Relaxed surfaces of Cu2SnSe2S (Cmc21)

Miller indices refer to the conventional cell with roughly a = 11.9 Å, b = 6.7 Å, c = 6.6 Å. A slab's termination, or an adsorbate's site, needn't be the most stable one. Unless it was free, the lattice is the bulk crystal's, which may come from another functional.

A (100) slab (8 Cu, 4 S, 8 Se and 4 Sn atoms), relaxed in r2SCAN+rVV10:
24
Lattice="6.5188 0 0 0 6.8003 0 0 0 24.3844" pbc="T T F"
Se 0.893 1.122 7.079
Se 4.152 5.678 7.079
Cu 3.077 0.829 7.877
Cu 6.337 5.971 7.877
Sn 0.106 2.165 9.223
Sn 3.365 4.635 9.223
S 4.085 2.222 9.257
S 0.826 4.578 9.257
Cu 3.31 1.175 11.108
Cu 0.051 5.626 11.108
Se 0.932 1.057 11.347
Se 4.192 5.743 11.347
Se 4.192 2.343 13.038
Se 0.932 4.457 13.038
Cu 0.051 2.226 13.276
Cu 3.31 4.575 13.276
S 0.826 1.178 15.128
S 4.085 5.622 15.128
Sn 3.365 1.235 15.162
Sn 0.106 5.565 15.162
Cu 6.337 2.571 16.507
Cu 3.077 4.23 16.507
Se 4.152 2.278 17.305
Se 0.893 4.522 17.305

A (001) slab (8 Cu, 4 S, 8 Se and 4 Sn atoms), relaxed in r2SCAN+rVV10 with the first 12 atoms held:
24
Lattice="6.818 0 0 3.4266 5.8943 0 0 0 24.934" pbc="T T F"
Sn 5.725 1.899 10.432
Cu 2.39 3.933 10.399
Cu 5.644 5.805 10.399
S 4.519 3.996 11.152
Se 1.291 1.961 11.275
Se 7.9 5.763 11.275
Cu 4.601 0.089 13.659
Cu 7.855 1.962 13.659
Sn 4.519 3.995 13.691
S 5.726 1.899 14.412
Se 2.344 0.131 14.535
Se 8.953 3.933 14.535
Sn 4.623 3.815 6.56
Cu 1.143 1.854 7.811
Cu 8.067 5.838 7.811
S 5.752 1.853 7.946
Se 2.375 3.817 7.985
Se 5.751 5.759 7.985
Sn 5.678 1.981 17.033
Cu 2.343 3.94 16.966
Cu 5.66 5.849 16.966
S 4.506 4.018 17.587
Se 1.275 1.973 17.81
Se 7.898 5.784 17.81

A (021) slab (16 Cu, 8 S, 16 Se and 8 Sn atoms), relaxed in r2SCAN+rVV10 with the first 18 atoms held:
48
Lattice="9.4328 0 0 -2.0282 9.2122 0 0 0 25.748" pbc="T T F"
S 4.988 3.573 11.396
Se 2.57 0.625 11.589
Se 7.347 6.568 11.589
S 8.113 1.061 12.034
Se 0.928 4.145 11.954
Se 3.556 7.415 11.954
Cu 0.739 1.814 12.579
Sn 3.234 4.983 12.571
Cu 5.792 8.1 12.579
Sn 6.358 2.472 13.207
Cu -0.536 5.604 13.169
Cu 1.816 8.53 13.169
S 0.483 7.194 14.411
Se 4.87 0.976 14.604
Se 7.498 4.246 14.604
Se 1.079 1.824 14.969
S 3.608 4.682 15.048
Se 5.856 7.766 14.969
Sn 5.012 3.553 7.642
S 9.423 0.008 8.431
Se 2.467 3.133 8.383
Se 4.876 6.13 8.383
S 1.202 6.616 8.827
Se 5.446 0.478 8.921
Se 8.109 3.791 8.921
Cu 1.718 1.125 9.286
Cu 6.676 7.293 9.286
Sn 7.703 1.391 9.545
Cu 0.932 4.516 9.563
Cu 3.195 7.331 9.563
Cu 3.985 2.041 10.004
Cu 6.268 4.881 10.004
Sn -0.296 7.82 10.201
Cu 3.343 2.48 15.739
Cu 5.702 5.414 15.739
Sn -1.27 8.603 15.672
Cu 6.461 0.017 16.212
Cu 8.778 2.899 16.212
Sn 1.833 6.108 16.289
S 7.431 1.609 17.484
Se 0.356 4.562 17.625
Se 3.026 7.884 17.625
Sn 5.585 3.093 17.701
Cu -1.309 6.157 17.863
Cu 1.111 9.167 17.863
S -0.964 8.357 18.03
Se 3.25 2.276 18.14
Se 5.881 5.549 18.14

A (110) slab (8 Cu, 4 S, 8 Se and 4 Sn atoms), relaxed in r2SCAN+rVV10 with the first 8 atoms held:
24
Lattice="6.5188 0 0 0 6.818 0 0 0 24.3009" pbc="T T F"
Cu 0.015 1.037 11.204
Se 4.15 1.291 11.204
S 0.768 5.726 11.267
Sn 3.307 5.725 11.266
Se 0.891 2.344 13.034
Cu 0.015 4.601 13.076
Cu 3.274 2.217 13.255
Se 4.15 4.474 13.296
Se 4.223 1.454 7.114
Se 1.178 5.752 7.202
Cu 6.273 0.673 7.713
Cu 3.409 6.296 7.939
Cu 3.316 2.261 9.106
Sn 0.115 4.504 9.133
Se 0.929 2.084 9.245
S 4.063 4.516 9.174
Sn 0.01 1.139 15.107
S 4.032 1.135 15.083
Se 0.919 5.57 15.083
Cu 3.303 5.794 15.159
Cu 6.209 4.18 16.553
S 0.787 2.323 17.072
Se 4.061 4.735 17.145
Sn 3.435 2.206 17.467

A (010) slab (16 Cu, 8 S, 16 Se and 8 Sn atoms), relaxed in r2SCAN+rVV10:
48
Lattice="6.5188 0 0 0 11.8192 0 0 0 25.7692" pbc="T T F"
Sn 3.206 5.91 6.941
Se 0.892 2.11 7.082
Se 0.892 9.709 7.082
S 0.795 5.91 7.438
Cu 3.065 1.961 7.895
Cu 3.065 9.858 7.895
Sn 0.121 0 8.202
S 4.058 0 8.288
Cu 0.067 4.009 8.301
Cu 0.067 7.81 8.301
Se 4.193 3.933 8.43
Se 4.193 7.886 8.43
Se 0.922 3.8 10.55
Se 0.922 8.02 10.55
Cu 3.299 4.02 10.632
Cu 3.299 7.8 10.632
S 0.767 0 10.671
Sn 3.303 0 10.694
Cu 0.029 1.887 11.702
Sn 0.063 5.91 11.673
S 4.028 5.91 11.669
Cu 0.029 9.933 11.702
Se 4.169 2.103 11.836
Se 4.169 9.716 11.836
Se 0.909 2.103 13.934
Se 0.909 9.716 13.934
Cu 3.288 1.887 14.067
S 0.768 5.91 14.1
Sn 3.323 5.91 14.097
Cu 3.288 9.933 14.067
Sn 0.044 0 15.075
S 4.026 0 15.098
Cu 0.04 4.02 15.138
Cu 0.04 7.8 15.138
Se 4.182 3.8 15.219
Se 4.182 8.02 15.219
Se 0.934 3.933 17.34
Se 0.934 7.886 17.34
S 0.799 0 17.481
Cu 3.327 4.009 17.468
Cu 3.327 7.81 17.468
Sn 3.381 0 17.568
Cu 6.324 1.961 17.874
Cu 6.324 9.858 17.874
S 4.054 5.91 18.331
Se 4.151 2.11 18.687
Se 4.151 9.709 18.687
Sn 6.465 5.91 18.828

A (113) slab (24 Cu, 12 S, 24 Se and 12 Sn atoms), relaxed in r2SCAN+rVV10 with the first 28 atoms held:
72
Lattice="6.818 0 0 -3.4619 18.8462 0 0 0 26.2187" pbc="T T F"
Cu 2.217 0.089 10.843
S 1.092 2.047 10.924
S -1.128 10.672 11.218
Sn 4.484 8.456 11.267
Sn 2.263 17.081 11.562
Se 4.474 0.431 11.65
Cu 1.174 6.579 11.924
Se 2.1 8.806 12.037
Cu -1.072 15.162 12.234
Se -2.17 17.314 12.374
Cu 4.428 4.822 12.572
Se -1.082 6.843 12.76
Cu 2.182 13.405 12.882
S 1.057 15.363 12.962
Sn 1.093 2.926 13.306
S 2.299 5.142 13.256
Sn -1.128 11.55 13.6
Se -2.38 13.747 13.689
Cu 4.601 1.049 13.963
Se 5.526 3.275 14.076
Cu 2.354 9.631 14.273
Se 1.256 11.784 14.413
Cu -2.425 18.138 14.611
Se 2.344 1.313 14.799
Cu -1.209 7.874 14.921
S 4.484 9.832 15.001
Sn 1.058 16.242 15.345
S 2.264 18.458 15.295
Sn 1.25 0.598 6.69
S 2.378 2.818 7.175
Sn -1.232 9.334 7.17
Se 4.168 11.389 7.715
Se 5.739 1.056 7.86
Se 1.208 9.756 8.175
Cu 1.24 17.958 8.476
Sn 1.066 13.71 8.717
Se -1.111 17.948 8.671
Cu 2.21 7.785 8.787
S 4.449 7.642 8.936
Cu -2.353 16.056 9.168
S 2.232 16.115 9.285
Sn 2.273 3.661 9.368
Cu 5.519 5.779 9.431
Se 1.039 5.919 9.596
Cu 4.461 12.132 9.883
Se -1.22 14.219 10.049
Cu 5.809 1.766 10.089
Se 4.619 3.866 10.389
Cu 1.014 10.368 10.439
Se 2.245 12.415 10.736
Sn 2.223 5.869 15.744
Se 1.087 8.178 15.664
Cu -2.217 14.323 16.024
Se -1.374 16.576 16.09
Se 4.723 6.046 16.284
Cu 5.896 3.887 16.379
Cu 0.945 12.455 16.738
Se 2.296 14.485 16.767
Cu 2.257 2.288 17.043
S 1.138 4.245 17.117
Sn 4.462 10.861 17.437
S -1.146 12.932 17.366
Cu 5.329 7.822 17.535
Cu 0.715 9.253 17.704
Sn 5.734 0.471 17.778
Se 4.499 2.662 17.82
Cu -0.759 17.776 17.999
Cu 1.679 16.103 18.197
Se 2.088 11.065 18.278
Se 1.297 0.717 18.57
Se -1.148 9.362 19.133
S 1.058 17.814 19.274

A (313) slab (24 Cu, 12 S, 24 Se and 12 Sn atoms), relaxed in r2SCAN+rVV10 with the first 24 atoms held:
72
Lattice="11.7887 0 0 -5.9249 12.1278 0 0 0 24.0375" pbc="T T F"
S 7.78 4.213 10.805
Se 3.919 4.438 10.808
Se 0.118 4.251 10.926
Cu 5.781 8.514 11.036
Cu -1.985 8.379 11.122
Sn 1.876 8.453 11.113
S 3.968 9.863 11.069
Se -0.158 9.957 11.155
Cu 7.849 2.013 11.314
Se -3.96 9.771 11.273
Cu 0.083 1.878 11.401
Sn 3.988 1.974 11.378
S 1.895 1.339 12.637
Se 9.824 1.563 12.64
Se 6.022 1.377 12.759
Cu -0.103 5.639 12.868
Sn 7.78 5.579 12.946
S -1.916 6.988 12.901
Cu 3.919 5.504 12.954
Se 5.746 7.082 12.987
Se 1.944 6.896 13.106
Cu -3.96 11.266 13.147
Cu 0.062 11.131 13.233
Sn 3.968 11.227 13.21
Sn 7.846 1.828 7.024
S -3.61 10.086 7.157
Sn 3.635 7.349 7.335
Se 0.639 9.973 7.267
Se 3.076 10.026 7.346
Se 5.982 3.661 7.426
Se 2.068 3.341 7.466
S 9.863 3.474 7.487
Cu 4.123 2.429 8.026
Cu 0.004 2.504 7.965
Cu 7.475 8.298 8.169
Cu -0.007 8.062 8.397
Se -2.156 7.329 8.923
S 1.783 6.927 9.137
Se 5.693 7.141 9.072
Cu 0.026 11.336 9.146
Sn -3.97 11.248 9.156
S 4.088 0.572 9.284
Cu 3.75 11.284 9.278
Se -0.158 0.601 9.362
Se 7.841 0.669 9.418
Cu 1.94 4.656 9.367
Sn -1.936 4.837 9.486
Cu 5.977 4.763 9.512
S 1.91 10.598 14.399
Se -1.981 10.847 14.401
Se 6.017 10.536 14.574
S 4.047 4.102 14.7
Cu 5.759 2.595 14.819
Sn 2 2.728 14.828
Se -0.156 4.093 14.787
Cu 9.784 2.47 14.881
Se 7.827 3.904 14.914
Cu 1.9 8.375 15.002
Sn -1.978 8.385 15.131
Cu 5.914 8.105 15.226
Cu 0.417 6.223 15.378
Cu -0.045 0.236 16.05
Cu 7.525 5.899 15.985
Cu 4.114 0.32 16.115
Se 3.826 7.963 16.402
S 7.827 7.966 16.473
S 9.859 1.163 16.648
Se 0.072 8.11 16.594
Sn 4.932 5.714 16.713
Se 2.006 1.15 16.784
Se 6.028 1.372 16.816
Sn 2.041 11.66 16.914

A (310) slab (16 Cu, 8 S, 16 Se and 8 Sn atoms), relaxed in r2SCAN+rVV10:
48
Lattice="6.5188 0 0 0 11.7887 0 0 0 25.8536" pbc="T T F"
Sn 0.109 7.836 6.745
Se 4.091 3.992 7.11
Se 4.183 0.179 7.183
S 4.058 7.799 7.323
Cu 6.221 3.957 7.888
Cu 6.36 11.71 7.951
Se 0.988 2.01 8.238
Cu 3.255 5.845 8.282
Cu 3.422 2.155 8.4
Se 0.877 5.896 8.445
S 0.854 9.803 8.413
Sn 3.37 9.884 8.392
Cu 0.028 9.857 10.524
Sn 0.057 1.928 10.625
S 4.017 1.932 10.619
Se 4.145 6.041 10.552
Cu 0.011 5.859 10.665
Se 4.166 9.853 10.818
Se 0.897 7.884 11.626
Cu 3.281 0.104 11.729
S 0.759 4.038 11.84
Sn 3.308 4.025 11.838
Cu 3.284 7.859 11.863
Se 0.909 11.667 11.87
Se 4.168 0.142 13.984
Cu 0.025 3.95 13.991
Sn 0.049 7.785 14.016
S 4.019 7.771 14.013
Cu 0.021 11.705 14.124
Se 4.157 3.925 14.228
Se 0.907 1.956 15.035
Cu 3.271 5.95 15.188
S 0.758 9.877 15.234
Sn 3.316 9.882 15.229
Cu 3.288 1.952 15.33
Se 0.885 5.768 15.302
S 4.114 2.006 17.44
Se 4.136 5.913 17.408
Sn 0.111 1.925 17.462
Cu 0.162 9.654 17.454
Cu 6.515 5.964 17.572
Se 4.248 9.799 17.615
Cu 3.1 0.099 17.902
Cu 2.962 7.852 17.966
S 0.799 4.01 18.53
Se 0.831 7.817 18.744
Se 0.923 11.63 18.67
Sn 3.368 3.973 19.109

A (111) slab (12 Cu, 6 S, 12 Se and 6 Sn atoms), relaxed in r2SCAN+rVV10 with the first 12 atoms held:
36
Lattice="6.818 0 0 -3.4266 8.7885 0 0 0 26.8444" pbc="T T F"
S 2.299 6.946 11.512
Cu -1.037 3.722 11.684
S 1.092 3.121 12.143
Cu 1.174 8.717 12.349
Se -1.082 8.04 12.906
Sn 2.299 5.062 13.215
Se 4.683 4.395 13.734
Sn 1.093 1.239 13.846
Se 5.526 0.654 14.457
Cu -1.209 6.42 14.668
Cu 4.428 2.626 15.332
Se 1.047 5.798 15.286
S 5.547 2.829 6.979
S 1.265 7.849 7.71
Cu -0.637 8.605 8.278
Se 2.304 4.059 8.39
Cu 4.638 4.213 8.401
Sn 5.628 1.217 8.663
Sn 1.166 6.023 9.437
Se 1.131 0.58 9.565
Se -1.266 5.533 10.108
Cu 2.298 2.611 10.27
Se 4.498 1.817 10.903
Cu -2.401 7.461 10.986
S 2.3 2.092 15.879
Cu 2.31 7.725 16.135
S -2.363 7.011 16.5
Cu 1.234 3.906 16.791
Se -1.099 3.357 17.196
Sn 2.144 0.16 17.606
Cu 1.552 6.171 17.99
Se 1.16 8.429 18.193
Cu 6.097 1.453 18.415
Sn 4.71 5.343 18.701
Se 2.298 4.254 18.927
Se 0.996 0.684 19.72

A (023) slab (24 Cu, 12 S, 24 Se and 12 Sn atoms), relaxed in r2SCAN+rVV10 with the first 24 atoms held:
72
Lattice="11.8192 0 0 -5.9096 12.1055 0 0 0 24.1303" pbc="T T F"
S 0 3.187 10.802
Se 3.812 3.251 10.988
Se 8.007 3.251 10.988
Cu -4.032 11.1 11.097
Sn 0 11.061 11.111
Cu 4.032 11.1 11.097
Se -2.097 9.65 11.21
Se 2.097 9.65 11.21
S 5.91 9.846 11.189
Sn 0 5.613 11.497
Cu 4.032 5.609 11.456
Cu 7.787 5.609 11.456
S 5.91 6.053 12.633
Se -2.097 6.116 12.819
Se 2.097 6.116 12.819
Sn 0 1.821 12.942
Cu 4.032 1.86 12.928
Cu 7.787 1.86 12.928
Se 2.097 0.41 13.041
Se 9.722 0.41 13.041
S 5.91 0.606 13.02
Cu -1.877 8.474 13.287
Cu 1.877 8.474 13.287
Sn 5.91 8.478 13.328
Sn 0 5.584 7.139
S 5.91 9.593 7.188
Sn 0 0.017 7.34
Se -1.228 9.611 7.322
Se 1.228 9.611 7.322
Se 1.962 3.87 7.501
Se 9.857 3.87 7.501
S 5.91 4.095 7.559
Cu 3.926 4.972 8.04
Cu 7.893 4.972 8.04
Cu -1.938 11.539 8.369
Cu 1.938 11.539 8.369
S 5.91 0.39 9.04
Se 2 0.362 9.134
Se 9.819 0.362 9.134
Cu -1.819 8.299 9.195
Cu 1.819 8.299 9.195
Sn 5.91 8.3 9.16
S 0 6.886 9.434
Se 3.761 6.887 9.419
Se 8.058 6.887 9.419
Cu 1.906 2.735 9.554
Cu 9.913 2.735 9.554
Sn 5.91 2.844 9.606
S 0 8.846 14.428
Se -3.8 9.067 14.63
Se 3.8 9.067 14.63
Se 3.714 3.457 14.743
Se 8.105 3.457 14.743
S 0 3.471 14.793
Sn 5.91 4.775 14.889
Cu -1.732 4.916 14.883
Cu 1.732 4.916 14.883
Sn 0 11.203 15.174
Cu -3.962 11.5 15.227
Cu 3.962 11.5 15.227
Cu 3.829 1.445 15.727
Cu 7.991 1.445 15.727
Cu 3.885 7.204 16.091
Cu 7.934 7.204 16.091
S 5.91 11.923 16.274
S 5.91 6.435 16.603
Se -2.031 11.523 16.681
Se 2.031 11.523 16.681
Se -1.961 6.165 16.857
Se 1.961 6.165 16.857
Sn 0 2.102 17.029
Sn 0 7.905 16.984

A (312) slab (20 Cu, 10 S, 20 Se and 10 Sn atoms), relaxed in r2SCAN+rVV10 with the first 21 atoms held:
60
Lattice="9.4328 0 0 0.0255 11.7886 0 0 0 25.5796" pbc="T T F"
Sn 8.676 1.898 11.331
Cu 8.719 9.825 11.261
Cu 8.594 5.803 11.372
Se 4.563 0.128 11.918
S 4.47 7.79 11.852
Se 4.411 3.93 12.07
Cu 3.137 5.981 12.081
Cu 3.012 1.958 12.192
Sn 3.101 9.886 12.169
Se 8.531 7.851 12.649
S 8.302 3.991 12.69
Se 8.379 11.653 12.802
Cu 6.242 3.926 13.617
Sn 6.225 7.787 13.687
Cu 6.143 11.693 13.728
S 1.994 1.891 14.208
Se 2.111 6.018 14.273
Cu 0.66 0.081 14.437
Se 1.96 9.82 14.426
Sn 0.624 3.987 14.525
Cu 0.561 7.848 14.548
Sn 7.733 9.902 7.096
S 9.438 7.895 7.233
Se 0.124 11.78 7.235
Se 9.215 3.923 7.378
Cu 8.5 6.015 7.919
Cu 8.406 1.866 7.983
S 3.726 3.796 7.967
Se 4.021 8.708 8.025
Se 3.897 11.138 8.105
Cu 1.64 3.958 8.759
Sn 1.693 7.951 8.964
Cu 1.73 11.677 8.982
S 6.827 1.84 9.57
Se 6.91 6.031 9.644
Sn 5.314 3.967 9.677
Se 7.037 9.838 9.67
Cu 5.573 11.721 9.705
Cu 5.514 8.011 9.811
Se 1.577 1.968 10.273
Se 1.432 5.836 10.415
S 1.31 9.954 10.413
Se 6.039 1.951 14.925
S 5.854 9.842 14.99
Se 5.789 5.748 15.149
Cu 3.781 9.836 16.004
Sn 3.785 1.955 16.142
Cu 7.818 6.161 16.199
Cu 7.906 1.901 16.322
Cu 3.529 5.848 16.273
S 9.086 7.89 16.606
Se 8.946 11.662 16.679
Se 8.789 4.018 16.796
Cu 1.756 11.29 16.777
Sn 7.276 9.652 17.278
Cu 1.543 4.273 17.429
S 3.657 3.939 17.537
Se 3.69 7.93 17.472
Se 3.835 11.683 17.613
Sn 1.506 6.86 18.174

A (011) slab (20 Cu, 10 S, 20 Se and 10 Sn atoms), relaxed in r2SCAN+rVV10 with the first 21 atoms held:
60
Lattice="9.4201 0 0 0 11.8192 0 0 0 25.5419" pbc="T T F"
Sn 8.779 0 11.343
Cu 8.775 4.032 11.302
Cu 8.775 7.787 11.302
Se 4.763 2.097 11.846
Se 4.763 9.722 11.846
S 4.567 5.91 11.864
Sn 3.36 0 12.023
Cu 3.319 4.032 12.017
Cu 3.319 7.787 12.017
S 8.569 5.91 12.542
Se 8.543 2.097 12.738
Se 8.543 9.722 12.738
Cu 6.321 1.877 13.655
Sn 6.325 5.91 13.696
Cu 6.321 9.942 13.655
S 2.113 0 14.217
Se 2.309 3.812 14.199
Se 2.309 8.007 14.199
Cu 0.864 1.877 14.37
Sn 0.906 5.91 14.376
Cu 0.864 9.942 14.37
Sn 7.868 0 7.015
Se 0.231 1.949 7.166
S 0.191 5.91 7.199
Se 0.231 9.87 7.166
Cu 8.77 3.97 7.822
Cu 8.77 7.849 7.822
S 4.049 5.91 7.873
Se 4.04 1.195 8.182
Se 4.04 10.624 8.182
Cu 1.842 1.814 8.852
Sn 1.861 5.91 8.946
Cu 1.842 10.005 8.852
Se 7.149 3.77 9.529
Se 7.149 8.049 9.529
S 7.132 0 9.571
Sn 5.721 5.91 9.616
Cu 5.748 1.826 9.664
Cu 5.748 9.993 9.664
S 1.565 0 10.266
Se 1.616 3.783 10.364
Se 1.616 8.036 10.364
S 6.148 0 14.891
Se 5.94 3.816 15.066
Se 5.94 8.003 15.066
Sn 3.959 0 16.061
Cu 7.994 4.033 16.125
Cu 7.994 7.786 16.125
Cu 3.682 3.967 16.172
Cu 3.682 7.852 16.172
Se 9.083 2.009 16.519
S 9.097 5.91 16.503
Se 9.083 9.81 16.519
Cu 1.844 2.127 17.032
Cu 1.844 9.692 17.032
Sn 7.484 0 17.257
S 3.66 5.91 17.316
Se 4.016 2.041 17.596
Se 4.016 9.778 17.596
Sn 1.561 5.91 18.425
